Relaxed point defects in Er4Zr3O12 (P-1)

Each is one defect in a periodic cell, named by the atoms that it adds and removes. Nearby atoms may have rearranged, and its site needn't be the most stable one. Unless it was free, the lattice is the bulk crystal's, which may come from another functional.

One interstitial Er atom (Er17O48Zr12, charge +3), relaxed in HSE06:
77
Lattice="7.3194 -6.2343 0.0047 7.2576 1.2885 -6.2786 10.5214 4.9459 6.2742" pbc="T T T"
Er 11.575 -3.268 -5.506
O 10.057 -1.51 -5.179
Zr 14.299 -1.502 -4.713
O 7.495 0.264 -4.376
Zr 8.281 -1.68 -4.153
Er 11.283 -0.024 -3.876
O 12.462 -1.899 -3.813
O 10.15 1.87 -3.722
O 11.345 -4.322 -3.594
O 18.751 -1.866 -3.266
Er 16.691 -2.472 -3.145
O 14.635 -3.085 -3.038
O 9.485 -0.638 -2.694
O 15.927 -0.58 -2.563
Er 9.44 -4.9 -2.485
O 8.343 -3.009 -2.537
Er 8.227 1.131 -2.488
O 13.606 3.186 -2.483
Er 14.787 1.31 -2.419
Zr 12.557 -3.298 -2.244
O 12.261 0.826 -1.966
O 5.997 0.974 -1.911
O 18.576 1.022 -1.918
Zr 11.77 2.785 -1.586
O 10.788 -3.402 -1.163
O 9.672 2.931 -1.178
O 16.013 2.798 -1.116
O 13.144 -1.827 -0.895
Er 9.225 -1.74 -0.827
Er 14.492 4.554 -0.789
Er 15.324 -1.543 -0.614
O 6.962 -1.922 -0.427
O 19.602 -1.92 -0.371
O 1.954 0.474 -0.434
O 8.238 0.48 -0.412
O 20.767 0.483 -0.443
O 14.478 0.512 -0.296
Zr 12.511 -0.061 -0.071
Zr 18.821 0.042 0.026
Zr 6.302 0.061 0.055
O 6.524 -4.313 0.349
O 4.333 -0.511 0.283
O 10.576 -0.483 0.396
O 16.858 -0.472 0.423
O 23.144 -0.486 0.426
O 11.848 1.922 0.408
Er 10.809 -4.689 0.608
Er 9.587 1.739 0.812
O 18.219 1.823 0.803
Er 15.956 1.716 0.909
O 5.67 1.827 0.876
O 14.429 3.377 1.135
O 9.137 -2.929 1.163
O 15.346 -2.834 1.153
O 12.817 -0.975 1.895
O 6.553 -0.83 1.949
O 19.078 -0.849 1.949
Zr 12.542 3.425 1.937
Zr 13.575 -2.938 2.232
Er 16.692 -1.336 2.477
Er 10.587 -1.131 2.472
O 10.468 3.007 2.521
Er 15.611 4.851 2.457
O 9.326 0.636 2.678
O 15.645 0.598 2.776
O 16.728 2.998 2.804
O 12.605 1.946 3.452
O 13.689 4.346 3.484
O 14.786 -1.915 3.584
Er 13.722 0.094 3.8
Zr 10.531 1.677 4.137
O 17.577 -0.442 4.313
Zr 16.792 1.518 4.323
O 14.901 1.569 5.123
Er 13.378 3.23 5.351
O 11.115 3.124 5.452
Zr 10.513 4.903 6.233

One interstitial Er atom (Er17O48Zr12, charge +2, atomic moments summing to 0.9 μB), loosely relaxed in HSE06:
77
Lattice="7.3194 -6.2343 0.0047 7.2576 1.2885 -6.2786 10.5214 4.9459 6.2742" pbc="T T T"
Er 11.614 -3.262 -5.481
O 10.064 -1.523 -5.176
Zr 14.375 -1.528 -4.589
O 7.501 0.282 -4.363
Zr 8.289 -1.667 -4.159
Er 11.3 -0.039 -3.864
O 12.445 -1.914 -3.756
O 10.179 1.865 -3.693
O 11.359 -4.341 -3.589
Er 16.698 -2.475 -3.141
O 14.621 -3.088 -2.885
O 9.486 -0.642 -2.692
O 8.355 -3.015 -2.56
O 15.896 -0.581 -2.593
Er 9.453 -4.906 -2.475
O 13.63 3.199 -2.532
Er 8.233 1.13 -2.436
Er 14.773 1.322 -2.424
Zr 12.564 -3.309 -2.209
O 12.262 0.832 -1.977
O 5.989 0.925 -1.907
O 18.574 1.002 -1.925
Zr 11.698 2.813 -1.7
O 10.78 -3.425 -1.169
O 16.011 2.807 -1.112
O 9.579 2.896 -1.143
Er 9.219 -1.75 -0.813
O 13.117 -1.825 -0.847
Er 14.46 4.546 -0.806
Er 15.304 -1.576 -0.635
O 19.548 -1.882 -0.484
O 6.97 -1.955 -0.436
O 8.237 0.449 -0.382
O 1.968 0.475 -0.419
O 20.77 0.502 -0.415
O 14.485 0.519 -0.314
Zr 12.517 -0.013 -0.071
Zr 18.819 0.039 0.019
Zr 6.3 0.009 0.062
O 4.331 -0.523 0.305
O 10.58 -0.454 0.373
O 16.85 -0.48 0.41
O 23.146 -0.507 0.406
O 11.847 1.95 0.429
O 6.588 -4.355 0.478
Er 10.832 -4.661 0.633
Er 9.597 1.745 0.805
O 5.7 1.821 0.836
O 18.206 1.832 0.797
Er 15.952 1.711 0.898
O 9.235 -2.9 1.135
O 14.406 3.376 1.124
O 15.357 -2.815 1.164
O 12.829 -0.93 1.898
O 19.084 -0.868 1.941
O 6.555 -0.837 1.968
Zr 12.532 3.402 1.953
Zr 13.572 -2.931 2.203
Er 10.585 -1.135 2.426
Er 16.683 -1.333 2.471
Er 15.611 4.851 2.45
O 10.462 3.01 2.552
O 9.332 0.636 2.684
O 15.644 0.604 2.771
O 16.73 2.999 2.798
O 11.516 -3.152 2.877
O 12.608 1.943 3.467
O 13.694 4.337 3.495
O 14.777 -1.897 3.584
Er 13.728 0.092 3.815
Zr 10.529 1.662 4.15
O 17.574 -0.425 4.328
Zr 16.807 1.539 4.313
O 14.933 1.566 5.141
Er 13.387 3.23 5.367
O 11.132 3.11 5.468
Zr 10.52 4.903 6.247

One interstitial Er atom (Er17O48Zr12, charge +1), loosely relaxed in HSE06:
77
Lattice="7.3194 -6.2343 0.0047 7.2576 1.2885 -6.2786 10.5214 4.9459 6.2742" pbc="T T T"
O 13.898 -3.124 -5.655
Er 11.646 -3.255 -5.458
O 10.073 -1.531 -5.176
Zr 14.424 -1.563 -4.474
O 7.5 0.299 -4.353
Zr 8.291 -1.649 -4.183
Er 11.309 -0.047 -3.845
O 12.415 -1.926 -3.697
O 10.207 1.864 -3.674
O 11.367 -4.354 -3.585
Er 16.697 -2.475 -3.141
O 14.608 -3.063 -2.737
O 9.472 -0.637 -2.695
O 8.359 -3.018 -2.605
O 15.87 -0.579 -2.612
O 13.658 3.209 -2.591
Er 9.465 -4.905 -2.472
Er 8.237 1.148 -2.389
Er 14.766 1.333 -2.441
Zr 12.572 -3.314 -2.167
O 12.255 0.828 -1.984
O 5.987 0.885 -1.915
O 18.574 0.987 -1.934
Zr 11.649 2.846 -1.816
O 10.764 -3.438 -1.172
O 9.54 2.838 -1.137
O 16.003 2.816 -1.111
Er 9.202 -1.758 -0.807
O 13.096 -1.824 -0.785
Er 14.427 4.538 -0.83
Er 15.293 -1.614 -0.666
O 19.494 -1.828 -0.63
O 6.952 -1.981 -0.489
O 8.238 0.417 -0.357
O 1.975 0.48 -0.418
O 20.77 0.516 -0.385
O 14.493 0.517 -0.339
Zr 12.519 0.033 -0.073
Zr 18.811 0.03 0.004
Zr 6.299 -0.038 0.063
O 4.324 -0.521 0.33
O 10.58 -0.422 0.348
O 16.841 -0.483 0.41
O 23.145 -0.522 0.377
O 11.865 1.976 0.48
Er 10.844 -4.626 0.664
O 5.722 1.819 0.777
Er 9.615 1.755 0.798
O 18.188 1.848 0.764
Er 15.939 1.706 0.879
O 9.276 -2.842 1.127
O 14.381 3.385 1.113
O 15.372 -2.803 1.168
O 12.831 -0.889 1.906
O 19.095 -0.898 1.928
O 6.562 -0.832 1.975
Zr 12.534 3.367 1.998
Zr 13.564 -2.923 2.165
Er 10.582 -1.152 2.38
Er 15.612 4.862 2.436
Er 16.671 -1.335 2.467
O 10.458 3.014 2.596
O 11.527 -3.176 2.731
O 9.345 0.633 2.686
O 15.629 0.608 2.753
O 16.722 3 2.752
O 12.617 1.941 3.514
O 13.71 4.333 3.512
O 14.771 -1.886 3.582
Er 13.727 0.076 3.829
Zr 10.524 1.646 4.174
O 17.562 -0.394 4.342
Zr 16.804 1.574 4.266
O 14.957 1.556 5.152
Er 13.4 3.237 5.386
O 11.151 3.093 5.502
Zr 10.527 4.91 6.261

One interstitial Er atom (Er17O48Zr12, atomic moments summing to 0.9 μB), loosely relaxed in HSE06:
77
Lattice="7.3194 -6.2343 0.0047 7.2576 1.2885 -6.2786 10.5214 4.9459 6.2742" pbc="T T T"
O 13.888 -3.126 -5.664
Er 11.644 -3.251 -5.451
O 10.065 -1.538 -5.185
Zr 14.389 -1.531 -4.489
O 7.512 0.305 -4.363
Zr 8.294 -1.647 -4.171
Er 11.334 -0.04 -3.85
O 12.391 -1.948 -3.679
O 11.352 -4.365 -3.588
O 10.247 1.84 -3.638
Er 16.692 -2.474 -3.143
O 14.599 -3.034 -2.699
O 9.486 -0.669 -2.71
O 8.353 -3.031 -2.602
O 15.828 -0.553 -2.644
O 13.683 3.231 -2.603
Er 9.471 -4.906 -2.455
Er 8.284 1.163 -2.408
Er 14.745 1.325 -2.438
Zr 12.571 -3.321 -2.153
O 12.284 0.787 -1.971
O 5.986 0.884 -1.928
O 18.562 0.98 -1.925
Zr 11.681 2.81 -1.806
O 10.752 -3.445 -1.171
O 9.56 2.818 -1.142
O 16.01 2.824 -1.102
Er 9.198 -1.751 -0.803
O 13.073 -1.844 -0.755
Er 14.429 4.537 -0.834
Er 15.276 -1.623 -0.707
O 19.504 -1.825 -0.624
O 6.94 -1.964 -0.521
O 8.238 0.423 -0.361
O 1.971 0.481 -0.398
O 20.774 0.519 -0.391
O 14.498 0.532 -0.328
Zr 6.284 -0.015 0.032
Zr 12.533 0.011 -0.04
Zr 18.816 0.029 0.008
O 4.319 -0.534 0.319
O 16.847 -0.487 0.389
O 23.142 -0.524 0.382
O 10.58 -0.426 0.353
O 11.879 1.961 0.509
Er 10.859 -4.615 0.704
O 5.743 1.84 0.747
Er 9.62 1.747 0.793
O 18.198 1.839 0.781
Er 15.951 1.708 0.871
O 9.259 -2.824 1.127
O 14.387 3.389 1.12
O 15.383 -2.794 1.166
O 12.83 -0.892 1.921
O 19.101 -0.893 1.93
O 6.536 -0.792 1.962
Zr 12.532 3.374 1.996
Zr 13.565 -2.921 2.151
Er 10.532 -1.167 2.399
Er 15.617 4.87 2.441
Er 16.666 -1.333 2.452
O 10.465 3.026 2.592
O 11.532 -3.205 2.702
O 15.623 0.613 2.745
O 9.332 0.666 2.701
O 16.723 3 2.756
O 12.616 1.941 3.507
O 13.715 4.328 3.52
O 14.784 -1.875 3.584
Er 13.722 0.073 3.825
Zr 10.524 1.644 4.162
O 17.558 -0.4 4.339
Zr 16.807 1.568 4.268
O 14.953 1.553 5.145
Er 13.389 3.233 5.395
O 11.143 3.102 5.484
Zr 10.523 4.911 6.256

One interstitial Er atom (Er17O48Zr12, charge -1, atomic moments summing to 1.3 μB), relaxed in HSE06:
77
Lattice="7.3194 -6.2343 0.0047 7.2576 1.2885 -6.2786 10.5214 4.9459 6.2742" pbc="T T T"
Er 11.707 -3.206 -5.451
O 10.209 -1.529 -5.08
Er 15.481 -3.842 -4.841
Zr 8.31 -1.611 -4.265
O 7.547 0.38 -4.217
Zr 14.424 -1.298 -4.132
Er 11.283 -0.014 -3.782
O 10.128 1.946 -3.664
O 11.423 -4.31 -3.568
O 12.462 -1.836 -3.538
O 14.703 -3.119 -2.837
O 15.771 -0.548 -2.739
O 8.39 -3.011 -2.624
O 9.476 -0.623 -2.627
O 13.595 3.234 -2.645
Er 9.458 -4.93 -2.48
Er 14.792 1.447 -2.388
Er 8.375 1.197 -2.184
Zr 12.587 -3.333 -2.087
Zr 11.484 2.933 -2.078
O 18.576 0.885 -1.908
O 6.052 0.962 -1.872
O 12.099 0.966 -1.88
O 10.771 -3.438 -1.129
O 9.666 2.787 -1.12
O 15.958 2.805 -1.083
O 6.793 -1.716 -0.972
Er 15.456 -1.698 -0.851
O 13.234 -1.861 -0.779
Er 9.09 -1.805 -0.768
Er 14.395 4.528 -0.834
O 19.421 -1.905 -0.733
O 1.892 0.43 -0.399
O 14.512 0.485 -0.405
O 20.816 0.478 -0.378
O 8.258 0.438 -0.202
O 18.556 3.944 -0.243
Zr 12.547 -0.007 -0.009
Zr 18.835 0.005 -0.02
Zr 6.297 -0.049 0.077
O 16.864 -0.547 0.343
O 10.595 -0.58 0.403
O 23.158 -0.494 0.366
O 4.297 -0.447 0.41
O 6.583 -4.046 0.649
O 5.758 1.908 0.687
Er 10.963 -4.5 0.764
Er 15.963 1.683 0.843
O 12.024 1.785 0.773
Er 9.757 1.68 0.853
O 18.234 1.655 0.955
O 9.141 -3.075 1.141
O 15.41 -2.81 1.105
O 14.388 3.437 1.116
O 12.828 -0.944 1.92
O 19.203 -0.924 1.911
Zr 13.638 -2.876 2.088
O 6.384 -0.685 2.085
Zr 12.59 3.369 2.12
Er 16.669 -1.361 2.443
O 10.469 3.009 2.409
Er 15.686 4.904 2.443
Er 10.457 -1.301 2.5
O 11.519 -3.247 2.62
O 16.731 3.001 2.568
O 15.537 0.61 2.68
O 9.363 0.654 2.739
O 14.76 -1.883 3.555
O 12.595 1.953 3.639
O 13.884 4.338 3.588
Er 13.671 0.06 3.846
Zr 16.765 1.637 4.141
O 17.536 -0.295 4.222
Zr 10.504 1.889 4.166
O 14.935 1.539 5.117
Er 13.423 3.229 5.434
Zr 10.361 4.464 5.678

One interstitial Er atom (Er17O48Zr12, charge -2, atomic moments summing to 0.7 μB), loosely relaxed in HSE06:
77
Lattice="7.3194 -6.2343 0.0047 7.2576 1.2885 -6.2786 10.5214 4.9459 6.2742" pbc="T T T"
Zr 14.614 -4.824 -6.097
Er 11.619 -3.277 -5.461
O 10.083 -1.543 -5.17
Zr 14.419 -1.929 -4.467
O 7.456 0.124 -4.369
Zr 8.301 -1.717 -4.167
Er 11.374 -0.054 -3.846
O 12.397 -1.962 -3.678
O 11.231 -4.371 -3.608
O 10.571 1.943 -3.563
Er 16.736 -2.512 -3.112
O 9.469 -0.575 -2.711
O 8.364 -3.022 -2.585
Er 8.069 1.177 -2.566
O 13.718 3.19 -2.616
Er 9.413 -4.93 -2.499
O 16.052 -0.549 -2.488
Er 14.773 1.261 -2.453
O 14.659 -2.903 -2.413
Zr 12.556 -3.345 -2.184
O 12.363 0.745 -1.97
O 5.936 0.876 -1.922
O 18.575 1.028 -1.913
Zr 11.721 2.788 -1.809
O 10.709 -3.439 -1.167
O 16.01 2.8 -1.096
O 9.658 2.933 -1.082
Er 9.181 -1.7 -0.824
Er 14.475 4.536 -0.833
O 13.039 -1.856 -0.686
O 6.938 -1.806 -0.733
O 19.578 -1.861 -0.565
Er 15.275 -1.629 -0.647
O 2.001 0.415 -0.502
O 8.195 0.548 -0.401
O 20.763 0.502 -0.403
O 14.507 0.501 -0.312
Zr 12.531 -0.004 -0.046
Zr 18.803 -0.013 -0.036
O 6.49 -4.185 0.138
Zr 6.313 -0.047 0.112
O 4.312 -0.543 0.327
O 10.555 -0.375 0.341
O 16.853 -0.493 0.439
O 23.149 -0.467 0.386
O 11.89 1.952 0.493
Er 10.731 -4.678 0.641
O 5.636 1.824 0.814
Er 9.617 1.761 0.766
O 18.217 1.789 0.783
Er 15.965 1.698 0.9
O 14.406 3.386 1.098
O 15.355 -2.822 1.18
O 9.284 -2.714 1.185
O 6.601 -0.921 1.95
O 12.816 -0.87 1.923
O 19.099 -0.911 1.898
Zr 12.541 3.378 1.949
Zr 13.528 -2.935 2.161
Er 10.532 -1.128 2.4
Er 15.62 4.884 2.432
Er 16.665 -1.329 2.487
O 10.456 3.03 2.576
O 15.587 0.582 2.747
O 9.322 0.667 2.682
O 16.691 2.947 2.716
O 11.557 -3.061 2.885
O 12.593 1.939 3.468
O 13.704 4.304 3.481
O 14.76 -1.886 3.583
Er 13.697 0.079 3.824
Zr 10.531 1.703 4.184
O 17.603 -0.402 4.265
Zr 16.78 1.533 4.32
O 14.858 1.559 5.097
Er 13.361 3.233 5.372
O 11.14 3.096 5.519

One interstitial Er atom (Er17O48Zr12, charge -3), loosely relaxed in HSE06:
77
Lattice="7.3194 -6.2343 0.0047 7.2576 1.2885 -6.2786 10.5214 4.9459 6.2742" pbc="T T T"
Zr 14.606 -4.788 -6.055
Er 11.673 -3.286 -5.44
O 10.088 -1.543 -5.169
Zr 14.442 -2.03 -4.376
O 7.467 0.108 -4.393
Zr 8.314 -1.719 -4.168
Er 11.378 -0.049 -3.847
O 12.39 -1.948 -3.665
O 11.186 -4.373 -3.617
O 10.625 1.947 -3.575
Er 16.767 -2.526 -3.081
O 9.466 -0.566 -2.713
O 8.364 -3.025 -2.592
Er 8.018 1.184 -2.599
O 13.735 3.185 -2.621
Er 9.399 -4.937 -2.491
O 16.043 -0.55 -2.477
Er 14.759 1.245 -2.465
O 14.667 -2.91 -2.376
Zr 12.547 -3.361 -2.204
O 12.372 0.736 -1.97
O 5.901 0.863 -1.909
O 18.577 1.023 -1.913
Zr 11.71 2.799 -1.837
O 10.689 -3.435 -1.174
O 16.011 2.791 -1.096
O 9.686 2.958 -1.041
O 6.925 -1.748 -0.821
Er 9.165 -1.7 -0.829
Er 14.476 4.524 -0.843
O 13.039 -1.869 -0.673
O 19.585 -1.858 -0.575
Er 15.281 -1.631 -0.635
O 1.993 0.41 -0.496
O 20.766 0.513 -0.388
O 8.185 0.575 -0.398
O 14.505 0.497 -0.31
Zr 12.53 -0.014 -0.049
Zr 18.816 -0.013 -0.033
O 6.536 -4.119 0.113
Zr 6.309 -0.046 0.106
O 4.308 -0.546 0.322
O 23.149 -0.47 0.348
O 10.548 -0.385 0.33
O 16.856 -0.487 0.449
O 11.904 1.942 0.507
Er 10.703 -4.669 0.643
O 5.623 1.825 0.819
Er 9.623 1.758 0.765
O 18.224 1.788 0.782
Er 15.969 1.7 0.9
O 14.408 3.393 1.095
O 15.357 -2.824 1.188
O 9.269 -2.725 1.184
O 6.599 -0.948 1.931
O 12.814 -0.857 1.926
O 19.098 -0.92 1.897
Zr 12.549 3.374 1.951
Zr 13.516 -2.94 2.154
Er 10.517 -1.144 2.394
Er 15.632 4.919 2.42
Er 16.662 -1.329 2.494
O 10.456 3.028 2.58
O 15.581 0.585 2.746
O 9.315 0.66 2.681
O 16.689 2.951 2.693
O 11.568 -3.047 2.89
O 12.596 1.937 3.472
O 13.707 4.302 3.483
O 14.755 -1.882 3.584
Er 13.697 0.078 3.833
Zr 10.533 1.701 4.187
O 17.599 -0.397 4.261
Zr 16.778 1.547 4.314
O 14.862 1.561 5.102
Er 13.358 3.233 5.378
O 11.137 3.095 5.513

Er in place of one O atom (Er17O47Zr12, charge -3), loosely relaxed in r2SCAN:
76
Lattice="7.3194 -6.2343 0.0047 7.2576 1.2885 -6.2786 10.5214 4.9459 6.2742" pbc="T T T"
Zr 14.601 -4.849 -6.089
Er 11.551 -3.294 -5.464
O 10.099 -1.542 -5.158
Zr 14.309 -1.577 -4.681
O 7.532 0.133 -4.335
Zr 8.296 -1.759 -4.173
Er 11.347 0.006 -3.815
O 12.476 -1.93 -3.696
O 10.185 1.867 -3.679
O 11.301 -4.368 -3.605
Er 16.48 -2.457 -3.171
O 9.556 -0.665 -2.672
O 15.747 -0.535 -2.632
O 13.593 3.287 -2.603
Er 9.465 -4.921 -2.467
O 8.362 -3.05 -2.55
Er 8.264 1.129 -2.432
Er 14.656 1.341 -2.415
Zr 12.682 -3.312 -2.187
O 6.024 0.859 -1.934
O 12.267 0.874 -1.929
O 18.577 1.151 -1.911
Zr 11.52 3.158 -1.926
O 10.796 -3.429 -1.164
O 9.604 2.699 -1.135
O 15.943 2.826 -1.088
Er 9.235 -1.754 -0.806
Er 14.458 4.536 -0.791
O 13.095 -1.833 -0.73
O 6.976 -1.894 -0.557
Er 15.289 -1.6 -0.646
O 8.257 0.415 -0.351
O 20.741 0.416 -0.433
O 1.97 0.504 -0.403
O 14.482 0.533 -0.293
Zr 18.748 -0.172 -0.162
O 12.317 4.119 -0.216
Zr 12.483 0.033 -0.069
Zr 6.3 0 0.037
O 6.403 -4.226 0.173
O 4.315 -0.508 0.317
O 10.567 -0.518 0.447
O 23.153 -0.477 0.433
O 16.807 -0.468 0.492
Er 10.854 -4.59 0.667
O 5.772 1.839 0.735
O 18.195 1.818 0.733
Er 9.628 1.692 0.84
O 11.866 1.777 0.802
Er 15.979 1.698 0.924
O 9.119 -2.924 1.058
O 15.386 -2.823 1.17
O 14.477 3.383 1.18
Zr 12.547 3.412 1.944
O 12.822 -0.907 1.986
O 19.062 -0.895 1.975
O 6.472 -0.802 1.964
Zr 13.56 -2.888 2.127
O 11.427 -3.268 2.412
Er 16.691 -1.321 2.512
Er 15.653 4.866 2.473
Er 10.588 -1.168 2.583
O 10.421 3.029 2.606
O 9.274 0.631 2.729
O 15.595 0.602 2.788
O 16.725 2.962 2.798
O 13.749 4.343 3.545
O 14.815 -1.885 3.606
O 12.599 2.001 3.562
Er 13.678 0.098 3.836
Zr 10.503 1.744 4.215
O 17.598 -0.433 4.322
Zr 16.782 1.492 4.365
O 14.841 1.572 5.129
Er 13.343 3.251 5.397
O 11.104 3.158 5.556

Er in place of one O atom (Er17O47Zr12, charge -1), loosely relaxed in r2SCAN:
76
Lattice="7.3194 -6.2343 0.0047 7.2576 1.2885 -6.2786 10.5214 4.9459 6.2742" pbc="T T T"
Zr 14.6 -4.879 -6.121
Er 11.559 -3.298 -5.468
O 10.08 -1.556 -5.151
Zr 14.28 -1.615 -4.782
O 7.493 0.146 -4.325
Zr 8.278 -1.727 -4.156
O 12.496 -1.949 -3.754
Er 11.318 -0.051 -3.829
O 11.316 -4.356 -3.581
O 10.242 1.886 -3.596
Er 16.423 -2.453 -3.143
O 9.51 -0.638 -2.691
O 8.355 -3.043 -2.561
O 13.651 3.166 -2.583
Er 8.189 1.153 -2.458
Er 9.47 -4.914 -2.448
Er 14.782 1.256 -2.423
O 16.222 -0.503 -2.308
Zr 12.665 -3.284 -2.188
O 12.245 0.801 -1.975
O 5.992 0.877 -1.928
O 18.619 1.033 -1.923
Zr 11.551 2.826 -1.899
O 10.78 -3.428 -1.14
O 15.973 2.802 -1.073
O 9.568 2.857 -1.09
O 13.041 -1.806 -0.754
Er 9.235 -1.725 -0.818
Er 14.409 4.517 -0.803
O 19.459 -1.83 -0.722
O 6.973 -1.884 -0.583
Er 15.262 -1.629 -0.589
O 1.99 0.498 -0.392
O 8.234 0.471 -0.368
O 20.744 0.463 -0.377
O 14.48 0.521 -0.292
Zr 12.504 0.036 -0.043
Zr 18.75 -0.025 -0.032
O 6.404 -4.271 0.105
Zr 6.301 0.015 0.058
O 4.317 -0.51 0.368
O 23.141 -0.504 0.43
O 10.557 -0.401 0.394
O 16.823 -0.487 0.531
O 11.862 1.985 0.512
Er 10.819 -4.59 0.709
O 18.18 1.838 0.728
Er 9.611 1.743 0.819
O 5.7 1.841 0.786
Er 15.94 1.694 0.933
O 14.371 3.376 1.131
O 15.353 -2.849 1.219
O 9.189 -2.749 1.156
O 12.82 -0.902 1.944
O 19.146 -0.915 1.894
O 6.602 -0.849 1.96
Zr 12.527 3.361 2.024
Zr 13.537 -2.95 2.195
Er 16.655 -1.361 2.537
Er 10.562 -1.162 2.455
Er 15.623 4.861 2.466
O 10.443 3.004 2.624
O 11.434 -3.224 2.69
O 9.314 0.637 2.719
O 15.587 0.572 2.794
O 16.691 2.948 2.761
O 12.596 1.954 3.53
O 13.726 4.321 3.549
O 14.752 -1.901 3.625
Er 13.681 0.076 3.857
Zr 10.514 1.679 4.239
O 17.643 -0.454 4.274
Zr 16.778 1.475 4.337
O 14.84 1.58 5.121
Er 13.363 3.249 5.421
O 11.132 3.127 5.544

Er in place of one O atom (Er17O47Zr12, charge +1, atomic moments summing to 1.5 μB), loosely relaxed in r2SCAN:
76
Lattice="7.3194 -6.2343 0.0047 7.2576 1.2885 -6.2786 10.5214 4.9459 6.2742" pbc="T T T"
Zr 14.597 -4.91 -6.162
Er 11.55 -3.291 -5.473
O 10.087 -1.544 -5.15
Zr 14.243 -1.544 -4.822
O 7.502 0.171 -4.33
Zr 8.283 -1.726 -4.154
Er 11.327 -0.054 -3.841
O 12.51 -1.951 -3.746
O 11.331 -4.342 -3.564
O 10.275 1.897 -3.546
Er 16.418 -2.465 -3.173
O 9.524 -0.648 -2.687
O 8.359 -3.04 -2.555
O 13.597 3.158 -2.551
Er 8.227 1.099 -2.462
Er 9.453 -4.921 -2.443
O 16.087 -0.547 -2.376
Er 14.774 1.274 -2.412
Zr 12.59 -3.303 -2.175
O 12.281 0.808 -1.968
O 6.008 0.914 -1.935
O 18.591 1.007 -1.923
Zr 11.616 2.774 -1.802
O 10.779 -3.421 -1.113
O 15.971 2.8 -1.088
O 9.587 2.924 -1.142
O 13.086 -1.787 -0.835
Er 9.233 -1.729 -0.82
Er 14.436 4.533 -0.787
O 19.485 -1.85 -0.661
O 6.972 -1.869 -0.573
Er 15.293 -1.581 -0.551
O 1.989 0.498 -0.377
O 8.242 0.485 -0.38
O 20.754 0.466 -0.392
O 14.475 0.529 -0.267
Zr 6.297 0.047 0.048
Zr 12.505 0.005 -0.034
Zr 18.778 -0.011 -0.01
O 6.407 -4.278 0.148
O 4.319 -0.495 0.36
O 10.563 -0.425 0.406
O 11.832 1.991 0.411
O 16.837 -0.482 0.517
O 23.14 -0.503 0.451
Er 10.819 -4.609 0.72
O 18.193 1.846 0.731
Er 9.594 1.743 0.826
O 5.689 1.874 0.778
Er 15.946 1.702 0.936
O 14.376 3.369 1.131
O 15.344 -2.855 1.213
O 9.17 -2.793 1.153
O 12.81 -0.949 1.93
O 19.133 -0.903 1.914
O 6.57 -0.821 1.953
Zr 12.529 3.37 2.006
Zr 13.545 -2.944 2.22
Er 16.676 -1.361 2.538
Er 10.552 -1.17 2.464
Er 15.614 4.843 2.474
O 10.45 2.99 2.588
O 9.307 0.629 2.708
O 11.419 -3.235 2.788
O 15.604 0.567 2.796
O 16.701 2.955 2.769
O 12.592 1.935 3.496
O 13.71 4.32 3.536
O 14.758 -1.917 3.618
Er 13.69 0.077 3.842
Zr 10.513 1.67 4.219
O 17.639 -0.458 4.294
Zr 16.775 1.482 4.335
O 14.846 1.576 5.119
Er 13.371 3.243 5.41
O 11.125 3.138 5.511

Er in place of one O atom (Er17O47Zr12, charge +3), loosely relaxed in r2SCAN:
76
Lattice="7.3194 -6.2343 0.0047 7.2576 1.2885 -6.2786 10.5214 4.9459 6.2742" pbc="T T T"
Zr 7.254 1.262 -6.253
Er 11.564 -3.283 -5.48
O 10.09 -1.531 -5.148
Zr 14.289 -1.482 -4.776
O 7.513 0.237 -4.347
Zr 8.282 -1.709 -4.15
Er 11.332 -0.055 -3.858
O 12.549 -1.945 -3.751
O 11.308 -4.323 -3.561
O 10.257 1.877 -3.575
Er 16.609 -2.457 -3.127
O 9.525 -0.651 -2.686
O 8.348 -3.025 -2.538
O 15.844 -0.621 -2.532
Er 8.265 1.1 -2.476
O 13.556 3.17 -2.515
Er 9.416 -4.924 -2.441
Er 14.745 1.298 -2.406
Zr 12.519 -3.324 -2.183
O 12.31 0.789 -1.969
O 6.026 0.983 -1.944
O 18.557 0.982 -1.922
Zr 11.704 2.735 -1.651
O 9.568 2.957 -1.17
O 10.769 -3.409 -1.113
O 15.97 2.799 -1.102
O 13.129 -1.832 -0.864
Er 9.226 -1.736 -0.823
Er 14.455 4.548 -0.78
Er 15.308 -1.547 -0.558
O 6.969 -1.892 -0.486
O 19.53 -1.895 -0.505
O 1.962 0.489 -0.36
O 8.246 0.472 -0.411
O 20.762 0.477 -0.414
O 14.47 0.531 -0.258
Zr 12.515 -0.052 -0.047
Zr 18.805 0.019 0.023
Zr 6.292 0.075 0.037
O 6.476 -4.28 0.266
O 4.325 -0.502 0.318
O 10.565 -0.463 0.4
O 11.806 1.947 0.372
O 16.843 -0.468 0.468
O 23.131 -0.493 0.456
Er 10.825 -4.651 0.692
Er 9.561 1.738 0.834
O 5.683 1.872 0.792
O 18.205 1.85 0.758
Er 15.948 1.717 0.933
O 14.391 3.372 1.141
O 9.136 -2.888 1.161
O 15.341 -2.852 1.19
O 12.806 -0.952 1.919
O 6.539 -0.798 1.934
O 19.087 -0.876 1.952
Zr 12.528 3.4 1.985
Zr 13.551 -2.936 2.227
Er 10.571 -1.14 2.449
Er 16.685 -1.354 2.512
Er 15.602 4.846 2.475
O 10.45 2.981 2.555
O 9.293 0.616 2.695
O 11.432 -3.198 2.823
O 15.63 0.58 2.794
O 16.715 2.989 2.805
O 12.589 1.932 3.478
O 13.689 4.333 3.526
O 14.765 -1.921 3.604
Er 13.71 0.087 3.826
Zr 10.504 1.657 4.183
O 17.606 -0.466 4.32
Zr 16.78 1.492 4.342
O 14.874 1.572 5.135
Er 13.369 3.225 5.392
O 11.105 3.132 5.479
